Relaxed point defects in GeS2 (I-43m)

Each is one defect in a periodic cell, named by the atoms that it adds and removes. Nearby atoms may have rearranged, and its site needn't be the most stable one. Unless it was free, the lattice is the bulk crystal's, which may come from another functional.

P in place of one S atom (Ge18PS35, charge +1), relaxed in r2SCAN+rVV10:
54
Lattice="0 0 -10.1474 0 10.1474 0 15.2211 5.0737 -5.0737" pbc="T T T"
S 11.547 8.771 -13.967
S 13.868 11.525 -13.874
S 11.475 13.877 -13.841
Ge 10.103 5.061 -12.703
Ge 15.184 10.174 -12.698
S 11.478 6.44 -11.584
S 8.78 3.741 -11.502
S 6.378 6.38 -11.489
S 13.832 8.912 -11.473
S 6.361 11.536 -11.517
S 14.462 14.487 -11.309
Ge 7.577 5.06 -10.159
Ge 5.069 7.601 -10.166
Ge 5.038 2.512 -10.119
Ge 2.533 5.024 -10.127
Ge 12.611 5.327 -10.064
Ge 15.085 7.628 -10.142
S 13.939 11.557 -8.852
S 11.543 13.934 -8.913
S 6.377 3.738 -8.828
S 3.695 6.428 -8.844
S 8.79 6.375 -8.811
S 6.413 8.766 -8.824
S 3.754 1.316 -8.728
S 1.323 3.743 -8.738
S 13.619 6.739 -8.727
Ge 10.135 5.042 -7.644
Ge 5.116 10.104 -7.604
S 8.86 3.645 -6.487
S 1.342 6.481 -6.525
P 0.777 0.779 -6.423
S 11.458 6.334 -6.406
S 3.808 8.744 -6.418
S 8.81 8.779 -6.419
S 13.899 8.856 -6.437
S 6.45 11.434 -6.422
S 11.515 11.508 -6.403
Ge 10.151 7.592 -5.104
Ge 2.565 10.011 -5.064
Ge 7.647 10.133 -5.075
Ge 12.707 10.183 -5.089
Ge 10.175 12.679 -5.065
Ge 0.222 7.571 -4.973
S 3.682 1.318 -3.799
S 1.311 3.721 -3.83
S 8.834 11.484 -3.751
S 8.816 6.43 -3.746
S 6.437 8.848 -3.714
S 1.635 8.574 -3.646
Ge 0.02 5.069 -2.578
Ge 5.07 10.175 -2.567
S 3.646 3.634 -1.305
S 1.345 6.345 -1.335
S 3.765 8.86 -1.32

P in place of one S atom (Ge18PS35, atomic moments summing to 0.5 μB), relaxed in r2SCAN+rVV10:
54
Lattice="0 0 -10.1474 0 10.1474 0 15.2211 5.0737 -5.0737" pbc="T T T"
S 11.531 8.787 -13.934
S 13.867 11.501 -13.886
S 11.472 13.87 -13.844
Ge 10.143 5.072 -12.673
Ge 15.182 10.186 -12.661
S 8.783 3.747 -11.502
S 6.389 6.385 -11.466
S 11.488 6.402 -11.496
S 6.368 11.505 -11.489
S 13.851 8.901 -11.439
S 13.988 14 -11.449
Ge 5.062 7.61 -10.162
Ge 15.209 7.609 -10.203
Ge 5.05 2.516 -10.12
Ge 2.526 5.056 -10.125
Ge 7.6 5.065 -10.146
Ge 12.695 5.126 -10.129
S 6.397 3.732 -8.827
S 3.699 6.445 -8.831
S 8.781 6.386 -8.787
S 13.824 6.516 -8.818
S 6.412 8.788 -8.837
S 13.919 11.542 -8.795
S 11.507 13.91 -8.839
S 3.761 1.319 -8.736
S 1.32 3.773 -8.747
Ge 10.153 5.063 -7.628
Ge 5.106 10.096 -7.593
P 1.163 1.149 -6.571
S 13.873 8.834 -6.465
S 8.851 3.708 -6.434
S 11.473 6.402 -6.435
S 1.313 6.467 -6.446
S 3.827 8.763 -6.365
S 8.801 8.778 -6.393
S 6.46 11.435 -6.436
S 11.494 11.493 -6.385
Ge 10.165 7.599 -5.083
Ge 2.555 10.138 -5.123
Ge 7.64 10.143 -5.064
Ge 12.712 10.154 -5.091
Ge 10.164 12.688 -5.06
Ge 0.044 7.641 -5.046
S 3.72 1.338 -3.76
S 1.328 3.725 -3.783
S 8.842 6.426 -3.724
S 1.425 8.781 -3.745
S 6.45 8.85 -3.698
S 8.811 11.505 -3.743
Ge 0.015 5.066 -2.58
Ge 5.061 10.167 -2.559
S 3.754 8.805 -1.368
S 3.663 3.659 -1.287
S 1.345 6.358 -1.344

P in place of one S atom (Ge36PS71, charge -1), relaxed in r2SCAN+rVV10:
108
Lattice="-10.1474 0 10.1474 -10.1474 0 -10.1474 -5.0737 -15.2211 -5.0737" pbc="T T T"
S -13.846 -11.457 -13.842
P -13.951 -13.958 -11.707
S -13.905 -8.771 -11.513
Ge -12.771 -15.175 -10.259
Ge -15.172 -12.775 -10.266
Ge -17.745 -15.215 -10.115
Ge -15.215 -7.617 -10.14
Ge -12.68 -5.072 -10.142
S -11.521 -13.927 -8.823
S -16.607 -13.82 -8.84
S -13.922 -11.528 -8.828
S -16.524 -8.775 -8.768
S -13.863 -6.421 -8.828
S -11.492 -3.752 -8.799
Ge -20.289 -15.215 -7.592
Ge -10.175 -15.206 -7.637
Ge -15.201 -10.182 -7.642
Ge -10.142 -5.064 -7.603
S -8.841 -13.881 -6.421
S -18.97 -13.846 -6.433
S -16.572 -11.462 -6.422
S -11.508 -11.512 -6.394
S -18.931 -8.783 -6.383
S -13.878 -8.847 -6.422
S -8.798 -8.803 -6.386
S -11.455 -6.433 -6.431
S -8.838 -3.714 -6.422
S -11.569 -1.422 -6.348
Ge -20.285 -12.689 -5.053
Ge -10.143 -12.683 -5.078
Ge -17.745 -10.145 -5.073
Ge -12.68 -10.149 -5.082
Ge -7.602 -10.144 -5.066
Ge -20.286 -7.607 -5.067
Ge -10.142 -7.612 -5.069
Ge -10.141 -2.524 -5.043
S -8.787 -11.503 -3.758
S -21.646 -8.777 -3.754
S -11.494 -8.801 -3.759
S -8.745 -1.393 -3.765
S -11.456 -13.871 -3.723
S -21.6 -13.832 -3.674
S -18.936 -11.478 -3.749
S -13.858 -11.461 -3.711
S -16.564 -8.825 -3.714
S -6.396 -8.824 -3.748
S -18.969 -6.419 -3.716
S -8.83 -6.439 -3.705
S -11.463 -3.751 -3.721
S -13.898 -1.314 -3.718
S -3.687 -1.305 -3.687
Ge -10.133 -15.216 -2.535
Ge -5.086 -10.154 -2.517
Ge -15.211 -10.143 -2.535
Ge -20.285 -5.07 -2.528
Ge -10.146 -5.076 -2.528
S -18.907 -13.904 -1.357
S -6.386 -1.36 -1.354
S -13.856 -13.863 -1.308
S -8.786 -13.913 -1.348
S -16.526 -11.493 -1.345
S -6.411 -11.417 -1.292
S -13.898 -8.79 -1.344
S -21.637 -6.387 -1.347
S -16.565 -6.42 -1.307
S -11.491 -6.393 -1.328
S -6.423 -6.427 -1.307
S -18.929 -3.753 -1.35
S -8.793 -3.758 -1.345
S -13.872 -3.715 -1.307
S -3.718 -3.725 -1.312
S -16.541 -1.329 -1.32
Ge -17.754 -15.217 0.012
Ge -12.671 -15.217 0.008
Ge -15.211 -12.68 0.007
Ge -15.215 -7.608 0.008
Ge -17.747 -5.065 0.012
Ge -12.684 -5.066 0.004
Ge -7.606 -5.073 0.004
Ge -15.215 -2.52 0.016
Ge -5.071 -2.53 -0.002
S -16.553 -13.867 1.323
S -13.868 -6.417 1.323
S -16.572 -3.708 1.329
S -6.416 -3.724 1.319
S -13.893 -1.317 1.333
S -11.502 -13.901 1.37
S -13.897 -11.488 1.355
S -16.533 -8.793 1.354
S -18.94 -6.384 1.352
S -8.791 -6.387 1.362
S -11.503 -3.751 1.362
S -3.751 -1.358 1.355
Ge -15.216 -10.142 2.544
Ge -10.144 -5.068 2.539
Ge -15.222 -0.006 2.565
S -16.569 -11.462 3.72
S -13.854 -8.821 3.708
S -11.456 -6.416 3.732
S -8.826 -3.72 3.725
S -6.425 -1.309 3.718
S -11.494 -11.494 3.782
S -16.482 -1.337 3.79
S -11.487 -1.347 3.769
Ge -12.692 -10.138 5.087
Ge -10.138 -2.532 5.079
S -11.451 -3.717 6.435
S -8.782 -1.354 6.395
